Relaxed structures from a DFT study of interstitial H in amorphous InGaZnO4 of low density (5.24 g/cm³)

They can include metastable forms and reference structures, such as a clean host or a free molecule. Learned potentials proposed many of the starting structures, and made any amorphous part.

A periodic cell (Ga24HIn24O96Zn24, charge +1), relaxed in HSE06:
169
Lattice="13.4327 0 0 0 13.4327 0 0 0 13.4327" pbc="T T T"
O 3.034 0.289 0.09
O 3.83 6.183 0.212
O 1.735 2.826 0.343
Zn 7.184 12.49 0.426
Zn 7.389 3.813 0.532
Ga 3.439 2.045 0.578
In 5.667 7.045 0.745
O 13.095 5.048 0.93
O 9.884 8.333 0.927
In 1.495 9.926 0.868
In 9.632 6.328 0.96
O 12.808 9.555 0.988
Ga 8.447 9.396 1.277
In 4.177 12.62 1.435
O 3.266 10.684 1.532
Ga 0.985 3.925 1.6
In 13.05 7.208 1.617
O 7.209 8.085 1.71
O 8.613 4.851 1.774
Zn 2.963 6.582 1.887
O 4.249 1.356 2.06
O 6.489 13.118 2.133
H 9.908 2.389 2.22
O 6.965 2.814 2.171
O 1.517 7.873 2.183
Zn 11.734 4.21 2.41
O 11.193 6.059 2.535
O 2.133 4.931 2.579
Ga 5.958 1.437 2.678
O 13.209 3.017 2.669
O 4.695 7.384 2.727
Ga 12.515 10.082 2.739
O 8.464 10.543 2.677
O 10.336 2.869 2.935
O 5.617 10.33 2.856
O 0.843 10.611 3.034
Ga 6.098 8.584 3.091
Ga 3.836 10.534 3.29
O 12.391 8.287 3.378
In 7.911 4.073 3.502
O 3.494 12.382 3.505
O 11.272 11.059 3.579
In 6.984 11.723 3.615
Zn 1.42 8.842 3.865
O 0.044 0.134 3.967
Ga 10.982 7.238 4
O 9.33 7.989 4.027
Zn 1.48 12.229 4.026
Ga 0.045 1.951 4.166
Zn 1.858 4.509 4.387
In 9.606 10.077 4.396
O 5.933 1.187 4.478
O 3.359 9.287 4.521
Zn 11.918 12.601 4.58
Ga 10.305 2.125 4.676
O 7.008 5.342 4.728
O 1.611 2.656 4.753
O 6.355 8.277 4.859
O 10.332 0.322 4.979
O 8.555 2.683 4.978
Zn 4.402 13.296 5.002
Zn 7.881 7.055 5.058
In 4.445 7.515 5.143
O 11.995 2.605 5.245
O 8.377 11.575 5.209
O 5.698 11.887 5.299
O 4.147 5.518 5.501
O 11.423 6.781 5.719
O 0.98 8.783 5.686
Ga 7.077 1.83 5.75
O 1.151 5.554 5.839
O 2.057 11.696 5.83
In 13.364 7.174 6.179
Zn 5.946 4.907 6.28
O 10.322 9.579 6.285
Zn 2.053 1.891 6.447
O 12.326 11.849 6.385
O 3.724 0.743 6.545
Ga 7.07 12 6.464
Ga 9.581 0.183 6.641
In 2.622 9.824 6.617
O 7.734 0.379 6.697
O 6.045 2.942 6.784
O 8.498 6.772 6.815
O 0.451 0.997 7.003
In 2.825 5.255 7.043
Zn 10.11 7.755 6.965
O 3.644 8.006 7.057
In 0.69 12.332 7.208
In 12.323 2.281 7.329
Ga 11.057 10.905 7.255
O 10.126 1.837 7.415
O 3.085 3.274 7.406
Ga 4.539 2.177 7.512
O 10.03 12.339 7.878
O 5.89 5.691 8.099
O 7.07 11.366 8.109
O 13.019 7.55 8.238
O 1.124 10.194 8.216
O 3.926 11.036 8.182
Zn 3.609 13.007 8.191
O 12.881 3.942 8.492
In 7.492 7.08 8.548
O 2.239 6.015 8.815
O 11.53 10.008 8.805
O 4.417 1.176 9.035
Ga 9.19 2.181 8.986
In 4.216 7.432 9.027
O 9.478 8.001 8.956
Ga 13.206 9.231 8.987
Zn 5.673 10.323 8.986
O 1.742 12.743 8.962
O 6.042 8.419 9.07
In 0.088 5.808 9.214
Zn 8.37 12.152 9.188
Zn 6.672 4.34 9.35
O 12.204 1.523 9.356
O 7.526 2.603 9.534
Zn 10.959 13.371 9.656
Zn 0.346 0.395 9.819
In 2.516 10.765 9.756
O 9.097 0.46 9.873
Ga 10.116 9.454 9.904
Ga 11.967 3.337 10.049
O 10.152 3.229 10.143
O 8.208 5.644 10.119
O 12.448 12.402 10.226
O 11.722 5.481 10.303
O 3.331 8.951 10.293
O 9.197 10.931 10.439
O 5.157 4.041 10.455
Zn 2.537 5.181 10.598
In 10.008 6.607 10.579
In 4.346 2.216 10.816
O 0.109 9.467 10.782
O 6.004 11.112 10.759
O 2.446 3.29 10.935
O 3.969 6.493 10.978
O 0.806 6.042 11.197
O 3.24 12.132 11.209
O 10.568 8.444 11.339
In 7.702 1.246 11.361
Zn 8.938 4.176 11.406
O 5.701 0.694 11.459
O 1.031 0.849 11.579
Ga 5.043 12.43 11.551
O 12.893 3.378 11.688
Zn 0.622 7.895 11.846
In 12.693 11.159 11.779
Ga 1.115 2.631 11.984
Ga 3.625 8.083 11.966
Ga 9.237 11.407 12.22
In 4.85 4.918 12.285
In 12.431 5.364 12.335
Ga 1.969 12.905 12.322
Zn 6.172 10.077 12.379
O 8.142 2.863 12.503
O 10.164 5.505 12.54
O 8.447 13.043 12.562
O 5.225 8.521 12.768
O 10.917 10.945 12.766
O 4.529 2.915 12.89
O 2.102 8.54 12.865
O 0.919 11.547 12.925
O 12.524 7.34 13.053
Zn 11.258 8.956 13.118
O 6.589 5.448 13.261
O 7.962 10.441 13.254
O 5.411 11.901 13.312

A periodic cell (Ga24HIn24O96Zn24, charge +1), relaxed in r2SCAN:
169
Lattice="13.4327 0 0 0 13.4327 0 0 0 13.4327" pbc="T T T"
O 3.066 0.323 0.056
O 3.871 6.28 0.145
O 1.711 2.831 0.364
Zn 7.168 12.545 0.392
Ga 3.429 2.086 0.595
Zn 7.382 3.862 0.574
In 5.781 6.994 0.781
O 13.153 5.122 0.933
In 9.661 6.303 0.89
In 1.514 9.941 0.856
O 9.893 8.359 0.981
O 12.813 9.579 0.973
Ga 8.446 9.456 1.23
In 4.199 12.649 1.427
O 3.296 10.693 1.512
Ga 0.997 3.976 1.628
In 13.054 7.25 1.579
O 8.318 5.181 1.815
Zn 2.96 6.614 1.813
O 7.278 8.113 1.814
O 4.243 1.396 2.078
O 6.447 13.137 2.097
O 7.007 2.83 2.182
O 1.527 7.895 2.187
O 2.243 4.932 2.545
O 11.21 6.121 2.486
Zn 11.7 4.215 2.573
Ga 5.965 1.485 2.686
O 13.224 3.072 2.702
O 4.704 7.367 2.717
Ga 12.535 10.154 2.715
O 8.458 10.551 2.693
O 5.617 10.349 2.876
O 0.871 10.642 3.03
H 8.846 7.868 3.129
Ga 6.069 8.608 3.124
O 10.196 3.306 3.245
Ga 3.818 10.542 3.285
O 12.369 8.367 3.37
In 8.173 3.983 3.499
O 11.315 11.186 3.532
O 3.502 12.39 3.508
In 6.953 11.792 3.621
Zn 1.399 8.849 3.864
O 0.126 0.192 4.014
Ga 11.046 7.234 3.973
O 9.282 7.948 3.998
Zn 1.504 12.253 4.053
Ga 0.124 2.025 4.197
Zn 2.191 4.515 4.395
In 9.658 10.258 4.374
O 5.944 1.095 4.476
O 3.358 9.262 4.5
Zn 11.969 12.711 4.595
Ga 10.341 2.225 4.706
O 6.972 5.173 4.67
O 1.726 2.679 4.771
O 6.309 8.194 4.882
O 10.37 0.381 4.965
Zn 4.384 13.266 5.031
O 8.531 2.606 5.127
In 4.364 7.405 5.055
Zn 7.682 6.863 5.167
O 8.382 11.685 5.202
O 12.092 2.571 5.314
O 5.673 11.833 5.335
O 4.018 5.366 5.367
O 11.403 6.831 5.699
O 0.956 8.794 5.678
Ga 7.042 1.779 5.784
O 1.169 5.516 5.807
O 2.097 11.677 5.837
Zn 5.871 4.765 6.177
In 13.395 7.13 6.169
O 10.307 9.586 6.207
O 12.345 11.825 6.347
Zn 2.047 1.862 6.469
Ga 7.05 11.986 6.493
Ga 9.557 0.197 6.595
O 3.708 0.686 6.587
In 2.652 9.781 6.607
O 7.699 0.348 6.786
O 5.985 2.876 6.822
O 8.542 6.743 6.797
Zn 10.113 7.785 6.975
O 3.594 7.871 7.003
O 0.512 0.944 7.146
In 2.809 5.223 7.071
Ga 11.052 10.911 7.221
In 0.705 12.258 7.238
O 10.147 1.809 7.428
In 12.347 2.229 7.371
O 3.064 3.237 7.48
Ga 4.5 2.11 7.585
O 10.02 12.336 7.838
O 5.875 5.617 7.973
O 7.108 11.258 8.104
O 12.982 7.518 8.221
O 1.128 10.14 8.187
O 3.917 10.939 8.2
Zn 3.594 12.916 8.212
O 12.906 3.906 8.529
In 7.462 7.024 8.517
O 2.24 6.015 8.843
O 11.508 9.97 8.752
O 9.456 8.01 8.918
Ga 9.194 2.166 8.972
In 4.148 7.425 9.033
O 6.006 8.366 9.043
Ga 13.189 9.205 8.954
Zn 5.673 10.276 8.993
O 1.752 12.656 9.018
O 4.393 1.075 9.088
Zn 6.594 4.244 9.198
In 0.089 5.787 9.222
Zn 8.346 12.173 9.163
O 12.184 1.501 9.407
O 7.516 2.585 9.508
Zn 10.945 13.335 9.632
Zn 0.353 0.38 9.783
In 2.481 10.686 9.812
O 9.092 0.445 9.869
Ga 10.089 9.46 9.88
O 10.121 3.235 10.145
Ga 11.944 3.325 10.075
O 8.188 5.635 10.067
O 12.45 12.35 10.142
O 11.723 5.475 10.302
O 5.121 3.982 10.371
O 3.331 8.893 10.374
O 9.214 10.965 10.408
In 10.001 6.598 10.549
Zn 2.528 5.132 10.612
O 0.151 9.471 10.745
O 6.036 11.104 10.738
In 4.31 2.17 10.852
O 2.413 3.253 10.94
O 3.976 6.441 10.958
O 0.822 6.032 11.215
O 3.263 12.101 11.216
Zn 8.827 4.191 11.341
O 10.525 8.455 11.331
In 7.707 1.267 11.365
O 5.708 0.691 11.511
Ga 5.06 12.419 11.534
O 1.004 0.824 11.569
O 12.866 3.365 11.718
Zn 0.638 7.896 11.822
In 12.698 11.161 11.754
Ga 1.082 2.605 12.01
Ga 3.657 7.965 12.076
In 4.891 4.917 12.209
Ga 9.242 11.431 12.192
In 12.44 5.362 12.347
Ga 1.993 12.908 12.304
Zn 6.144 10.072 12.367
O 8.069 2.92 12.497
O 10.16 5.483 12.497
O 8.457 13.062 12.557
O 5.283 8.492 12.812
O 10.915 10.953 12.76
O 4.527 2.952 12.899
O 2.097 8.503 12.892
O 0.938 11.541 12.9
O 12.497 7.378 13.006
O 6.635 5.466 13.139
Zn 11.24 8.973 13.106
O 7.959 10.457 13.214
O 5.422 11.872 13.298

A periodic cell (Ga24HIn24O96Zn24, charge +1), relaxed in HSE06:
169
Lattice="13.4327 0 0 0 13.4327 0 0 0 13.4327" pbc="T T T"
O 3.046 0.306 0.089
O 3.842 6.296 0.116
O 1.718 2.827 0.367
Zn 7.168 12.541 0.401
Ga 3.43 2.068 0.594
Zn 7.387 3.852 0.573
In 5.75 7.005 0.764
O 13.159 5.116 0.916
In 9.68 6.286 0.895
In 1.515 9.94 0.855
O 9.868 8.334 0.979
O 12.82 9.591 0.951
Ga 8.428 9.434 1.228
In 4.192 12.641 1.436
O 3.287 10.695 1.526
Ga 0.988 3.966 1.621
In 13.062 7.233 1.573
O 8.36 5.145 1.804
Zn 2.958 6.603 1.817
O 7.251 8.104 1.797
O 4.268 1.377 2.06
O 6.462 13.114 2.118
O 7.015 2.812 2.183
O 1.514 7.884 2.181
O 2.226 4.927 2.541
O 11.224 6.106 2.49
Zn 11.686 4.19 2.562
Ga 5.981 1.465 2.685
O 13.219 3.062 2.69
O 4.694 7.351 2.692
Ga 12.534 10.148 2.689
O 8.46 10.516 2.695
O 5.611 10.32 2.893
O 0.864 10.634 3.02
H 8.886 7.877 3.12
Ga 6.049 8.573 3.116
O 10.189 3.271 3.228
O 12.369 8.362 3.336
Ga 3.819 10.534 3.291
In 8.178 3.96 3.485
O 11.319 11.171 3.522
O 3.506 12.38 3.512
In 6.959 11.75 3.614
Zn 1.388 8.853 3.857
O 0.119 0.188 3.995
Ga 11.067 7.229 3.966
O 9.308 7.945 3.99
Zn 1.502 12.25 4.035
Ga 0.114 2.017 4.187
Zn 2.16 4.523 4.389
In 9.669 10.254 4.366
O 5.943 1.121 4.477
O 3.351 9.255 4.502
Zn 11.966 12.701 4.588
Ga 10.344 2.215 4.698
O 1.712 2.681 4.75
O 7.011 5.144 4.676
O 6.296 8.162 4.868
O 10.378 0.379 4.981
Zn 4.413 13.275 5.02
O 8.545 2.6 5.126
In 4.358 7.437 5.111
Zn 7.691 6.847 5.155
O 8.381 11.656 5.179
O 12.088 2.572 5.309
O 5.699 11.846 5.324
O 4.027 5.412 5.411
O 11.422 6.845 5.693
O 0.96 8.766 5.677
Ga 7.055 1.78 5.779
O 1.17 5.522 5.814
O 2.065 11.661 5.834
Zn 5.894 4.761 6.187
In 13.397 7.125 6.19
O 10.315 9.602 6.2
Zn 2.057 1.861 6.439
O 12.35 11.826 6.355
Ga 7.077 11.989 6.477
Ga 9.579 0.221 6.614
O 3.71 0.686 6.575
In 2.615 9.787 6.613
O 7.722 0.346 6.764
O 5.989 2.862 6.813
O 8.529 6.79 6.798
Zn 10.11 7.802 6.971
O 3.598 7.931 7.034
O 0.5 0.959 7.09
In 2.794 5.204 7.075
Ga 11.056 10.916 7.223
In 0.702 12.29 7.222
O 10.163 1.822 7.448
In 12.359 2.249 7.364
O 3.069 3.233 7.455
Ga 4.503 2.111 7.565
O 10.035 12.346 7.839
O 5.925 5.609 7.977
O 7.116 11.283 8.095
O 12.997 7.529 8.228
O 1.131 10.143 8.219
O 3.919 10.964 8.197
Zn 3.588 12.941 8.212
O 12.895 3.924 8.524
In 7.465 7.026 8.523
O 2.22 6.015 8.822
O 11.5 9.971 8.752
O 9.46 8.006 8.927
Ga 9.207 2.17 8.99
In 4.135 7.466 9.047
O 6.004 8.366 9.03
Ga 13.183 9.216 8.974
Zn 5.691 10.287 8.979
O 1.737 12.669 8.995
O 4.383 1.104 9.081
Zn 6.625 4.265 9.24
In 0.071 5.8 9.227
Zn 8.376 12.167 9.157
O 12.211 1.507 9.391
O 7.538 2.588 9.527
Zn 10.959 13.358 9.652
Zn 0.352 0.366 9.821
In 2.514 10.713 9.792
O 9.099 0.451 9.878
Ga 10.089 9.454 9.889
Ga 11.964 3.318 10.071
O 8.202 5.642 10.08
O 10.149 3.227 10.154
O 12.441 12.367 10.21
O 11.718 5.49 10.307
O 5.139 3.996 10.397
O 3.304 8.907 10.378
O 9.207 10.952 10.418
Zn 2.513 5.151 10.596
In 9.998 6.6 10.552
O 5.999 11.104 10.742
In 4.32 2.191 10.838
O 0.068 9.457 10.773
O 2.425 3.27 10.944
O 3.966 6.451 10.943
O 0.806 6.045 11.203
O 3.249 12.123 11.211
O 10.488 8.446 11.343
In 7.706 1.267 11.367
Zn 8.879 4.178 11.363
O 5.707 0.697 11.484
Ga 5.049 12.432 11.537
O 1.024 0.838 11.585
O 12.887 3.377 11.706
Zn 0.617 7.904 11.835
In 12.689 11.158 11.793
Ga 1.1 2.617 12.012
Ga 3.639 7.96 12.079
In 4.864 4.917 12.219
Ga 9.232 11.427 12.198
In 12.44 5.362 12.341
Ga 1.986 12.909 12.321
Zn 6.132 10.08 12.371
O 8.082 2.907 12.497
O 10.172 5.48 12.504
O 8.446 13.056 12.552
O 5.268 8.494 12.797
O 10.9 10.943 12.765
O 4.501 2.946 12.889
O 2.086 8.518 12.887
O 0.935 11.544 12.91
O 12.483 7.365 13.024
Zn 11.219 8.956 13.112
O 6.583 5.448 13.179
O 7.949 10.456 13.225
O 5.412 11.896 13.3

A periodic cell (Ga24HIn24O96Zn24, charge -1), relaxed in r2SCAN:
169
Lattice="13.4327 0 0 0 13.4327 0 0 0 13.4327" pbc="T T T"
O 3.018 0.287 0.123
O 3.697 6.249 0.103
O 1.737 2.86 0.366
Zn 7.278 3.805 0.397
Zn 7.165 12.363 0.441
Ga 3.424 2.044 0.606
In 5.641 6.949 0.719
O 13.239 5.183 0.867
In 9.697 6.201 0.885
O 9.846 8.235 0.88
O 12.77 9.634 0.917
In 1.479 9.957 0.88
Ga 8.42 9.308 1.276
O 3.263 10.688 1.538
In 4.188 12.622 1.454
Ga 0.996 3.999 1.627
O 8.309 5.025 1.623
In 13.014 7.263 1.556
O 7.134 8.059 1.693
Zn 2.897 6.624 1.835
O 7.044 2.724 2.024
O 4.25 1.37 2.087
O 6.446 13.065 2.109
O 1.479 7.942 2.155
O 11.217 6.067 2.465
Ga 5.992 1.431 2.637
O 13.2 3.058 2.65
Zn 11.685 4.193 2.595
O 2.191 4.962 2.578
O 4.617 7.371 2.648
O 8.435 10.513 2.639
Ga 12.463 10.144 2.678
O 5.575 10.325 2.881
O 0.796 10.669 3.016
O 10.165 3.222 3.116
Ga 6.013 8.56 3.054
O 12.316 8.344 3.309
Ga 3.791 10.542 3.303
In 8.137 3.937 3.367
O 3.477 12.394 3.53
O 11.233 11.114 3.552
In 6.948 11.708 3.64
Zn 1.335 8.871 3.843
Ga 10.944 7.239 3.939
O 0.055 0.19 3.982
O 9.269 7.947 3.957
Zn 1.46 12.274 4.018
Ga 0.084 2.026 4.181
O 5.943 1.143 4.436
Zn 2.162 4.585 4.444
In 9.586 10.049 4.362
O 6.979 5.192 4.509
O 3.28 9.273 4.488
Ga 10.313 2.213 4.629
Zn 11.907 12.651 4.56
O 1.674 2.718 4.731
O 6.287 8.181 4.812
O 10.335 0.376 4.891
Zn 7.807 6.907 4.865
Zn 4.405 13.31 5.021
O 8.533 2.653 5.062
In 4.359 7.46 5.113
O 3.957 5.411 5.174
O 8.337 11.524 5.2
O 12.041 2.594 5.268
O 5.674 11.877 5.358
O 11.396 6.72 5.638
O 0.816 8.883 5.637
Ga 7.046 1.834 5.741
O 2.028 11.745 5.823
O 1.244 5.603 5.891
Zn 5.853 4.843 6.021
In 13.358 7.149 6.115
O 10.366 9.459 6.205
Zn 2.055 1.959 6.445
O 12.272 11.852 6.367
Ga 9.574 0.181 6.543
Ga 7.079 12.015 6.511
O 3.706 0.76 6.557
In 2.525 9.847 6.568
O 7.72 0.388 6.675
O 5.97 2.964 6.709
O 8.366 6.653 6.661
Zn 10.009 7.63 6.873
O 0.489 1.015 7.04
O 3.476 8.027 6.963
In 3.032 5.323 7.071
Ga 10.994 10.844 7.193
In 0.633 12.347 7.206
In 12.308 2.236 7.348
O 10.177 1.757 7.421
O 3.081 3.307 7.451
Ga 4.534 2.199 7.55
O 5.298 5.954 7.607
O 9.821 12.179 7.616
O 12.928 7.613 8.168
O 1.035 10.222 8.183
O 3.868 11.033 8.196
O 7.044 11.481 8.199
Zn 3.557 12.991 8.175
In 7.237 6.91 8.335
O 12.895 4.005 8.37
O 2.201 6.097 8.767
O 9.444 7.811 8.793
O 11.415 10.032 8.83
In 4.129 7.499 8.94
Ga 13.101 9.274 8.95
O 4.358 1.147 9.044
Ga 9.279 2.036 9.012
O 5.994 8.428 8.97
Zn 5.68 10.345 8.963
O 1.659 12.721 9.003
In 0.085 5.878 9.09
Zn 8.595 12.121 9.141
O 12.254 1.641 9.474
O 7.542 2.288 9.471
Ga 9.994 9.231 9.821
In 2.437 10.742 9.768
Zn 0.298 0.393 9.854
O 7.965 5.683 9.913
O 9.3 0.375 10
O 10.154 3.338 10.03
Ga 12.019 3.482 9.961
O 11.74 5.487 10.242
Zn 7.203 3.999 10.326
O 3.22 8.908 10.3
O 5.307 3.962 10.436
In 9.838 6.288 10.431
O 9.031 10.691 10.376
Zn 2.461 5.28 10.525
O 0.048 9.559 10.748
O 12.336 12.68 10.693
In 4.36 2.189 10.819
O 5.919 11.025 10.777
Zn 11.076 0.642 10.885
O 3.964 6.486 10.892
O 2.54 3.44 10.994
O 0.782 6.166 11.112
O 3.183 12.095 11.23
In 7.661 1.059 11.285
O 10.336 8.159 11.268
O 5.643 0.622 11.495
O 1.198 0.956 11.508
O 12.975 3.462 11.622
Ga 4.984 12.357 11.567
Zn 0.591 7.994 11.78
In 12.635 11.139 11.941
Ga 1.18 2.716 11.983
Zn 9.865 3.258 12.04
Ga 3.569 7.998 11.987
Ga 9.112 11.244 12.121
H 10.698 1.72 12.177
O 7.97 2.936 12.212
In 4.665 4.885 12.196
In 12.515 5.421 12.297
Ga 1.95 12.941 12.326
Zn 6.102 10 12.385
O 8.388 12.907 12.525
O 10.324 5.152 12.579
O 10.774 10.773 12.719
O 5.168 8.461 12.776
O 2.049 8.582 12.844
O 4.537 2.882 12.906
O 12.475 7.413 12.975
Zn 11.102 8.836 12.955
O 0.904 11.612 12.997
O 6.447 5.395 13.096
O 7.884 10.341 13.25
O 5.374 11.829 13.322

A periodic cell (Ga24HIn24O96Zn24, charge -1), relaxed in HSE06:
169
Lattice="13.4327 0 0 0 13.4327 0 0 0 13.4327" pbc="T T T"
O 3.072 0.272 0.125
O 1.757 2.824 0.371
Zn 7.242 3.782 0.387
Zn 7.16 12.329 0.468
Ga 3.455 2.025 0.607
In 5.676 6.943 0.623
O 13.267 5.165 0.835
O 9.78 8.186 0.85
O 12.827 9.828 0.812
In 9.694 6.163 0.91
In 1.544 9.969 0.893
Ga 8.379 9.277 1.291
In 4.184 12.591 1.48
Ga 0.997 3.967 1.605
O 8.282 5.006 1.612
In 13.047 7.188 1.565
O 3.304 10.66 1.622
Zn 2.906 6.608 1.749
O 7.099 8.049 1.713
O 7.047 2.678 2.012
O 4.261 1.351 2.093
O 1.472 7.917 2.143
O 6.432 13.02 2.148
O 4.62 7.28 2.42
O 2.216 4.941 2.504
O 11.225 6.033 2.468
Ga 5.997 1.396 2.647
O 13.205 3.056 2.646
Zn 11.671 4.157 2.614
Ga 12.507 10.172 2.61
O 8.484 10.536 2.597
O 5.583 10.242 2.943
Ga 5.877 8.437 3.047
O 0.836 10.642 3.019
O 10.146 3.189 3.1
O 12.275 8.368 3.166
In 8.122 3.898 3.34
Ga 3.826 10.535 3.403
O 11.282 11.123 3.517
In 6.962 11.621 3.63
O 3.492 12.388 3.563
Zn 1.444 8.85 3.833
Ga 10.957 7.261 3.89
O 9.288 7.966 3.929
O 0.069 0.205 3.966
Zn 1.464 12.272 4.008
Ga 0.088 2.037 4.186
In 9.636 10.065 4.309
Zn 2.181 4.619 4.366
O 5.928 1.207 4.453
O 6.995 5.152 4.494
Zn 11.916 12.663 4.543
Ga 10.311 2.212 4.627
O 3.346 9.241 4.58
O 1.675 2.752 4.719
Zn 7.837 6.872 4.825
O 6.272 8.1 4.786
O 10.341 0.383 4.897
Zn 4.449 13.328 5.024
O 8.54 2.662 5.07
O 8.351 11.48 5.178
O 12.035 2.598 5.267
O 3.876 5.439 5.282
O 5.714 11.894 5.341
O 11.411 6.768 5.589
In 4.572 7.42 5.648
O 0.806 8.88 5.597
Ga 7.056 1.849 5.751
O 1.102 5.583 5.792
O 1.985 11.757 5.836
Zn 5.815 4.786 5.968
In 13.333 7.193 6.131
O 10.407 9.498 6.156
Zn 2.069 1.923 6.396
O 12.266 11.891 6.376
Ga 7.123 12.018 6.486
Ga 9.594 0.202 6.552
O 7.742 0.392 6.648
O 3.712 0.753 6.565
O 8.416 6.702 6.621
In 2.449 9.872 6.562
O 5.96 2.96 6.731
Zn 10.03 7.689 6.823
O 0.472 1.036 6.987
In 2.747 5.225 7.031
O 3.349 8.1 7.146
Ga 10.995 10.865 7.178
In 0.614 12.387 7.212
O 10.198 1.756 7.446
In 12.312 2.244 7.355
O 5.429 6.213 7.353
O 3.052 3.273 7.464
Ga 4.52 2.192 7.556
O 9.815 12.188 7.607
O 12.893 7.651 8.178
O 1.018 10.224 8.225
O 3.861 11.06 8.212
O 7.064 11.499 8.175
Zn 3.533 13.008 8.211
In 7.289 6.997 8.278
O 12.854 4.003 8.393
O 2.062 6.043 8.727
O 9.428 7.861 8.764
O 11.393 10.054 8.815
O 5.999 8.47 8.935
Ga 9.318 2.01 9.049
In 4.129 7.578 9.008
Ga 13.076 9.308 9.008
Zn 5.69 10.4 8.958
O 1.617 12.724 9.002
O 4.343 1.167 9.056
In 13.404 5.909 9.112
Zn 8.607 12.118 9.146
O 12.262 1.6 9.486
O 7.581 2.268 9.484
O 7.966 5.693 9.83
Ga 9.988 9.259 9.818
In 2.452 10.752 9.766
Zn 0.277 0.349 9.947
O 9.324 0.362 10.04
Ga 12.031 3.432 9.988
O 10.178 3.298 10.077
Zn 7.225 3.996 10.297
O 11.681 5.478 10.262
O 5.328 3.949 10.406
In 9.812 6.314 10.356
O 3.181 8.923 10.356
O 9.015 10.694 10.392
Zn 2.378 5.328 10.505
In 4.389 2.189 10.824
O 3.939 6.476 10.801
O 13.377 9.573 10.814
O 5.935 11.051 10.776
O 12.388 12.696 10.944
Zn 11.081 0.617 10.966
O 2.599 3.522 11.059
O 0.712 6.216 11.105
O 10.318 8.135 11.225
O 3.217 12.14 11.175
In 7.683 1.06 11.309
O 5.67 0.629 11.48
O 1.313 1.003 11.48
O 13.022 3.489 11.609
Ga 5.004 12.372 11.575
Zn 0.555 8.035 11.822
Ga 1.226 2.747 11.985
Ga 3.543 7.929 12.026
Zn 9.88 3.252 12.092
In 4.622 4.863 12.134
Ga 9.085 11.232 12.142
O 7.984 2.925 12.217
In 12.656 11.118 12.177
H 10.726 1.724 12.264
In 12.488 5.435 12.3
Ga 2.006 12.967 12.306
Zn 6.092 9.997 12.364
O 8.376 12.899 12.548
O 10.357 5.118 12.648
O 5.191 8.426 12.684
O 10.724 10.723 12.729
O 4.551 2.874 12.901
O 2.04 8.581 12.868
Zn 11.024 8.788 12.93
O 6.4 5.349 13.047
O 12.448 7.424 13.035
O 1.026 11.63 13.009
O 7.855 10.325 13.261
O 5.361 11.829 13.327
O 3.65 6.286 13.377
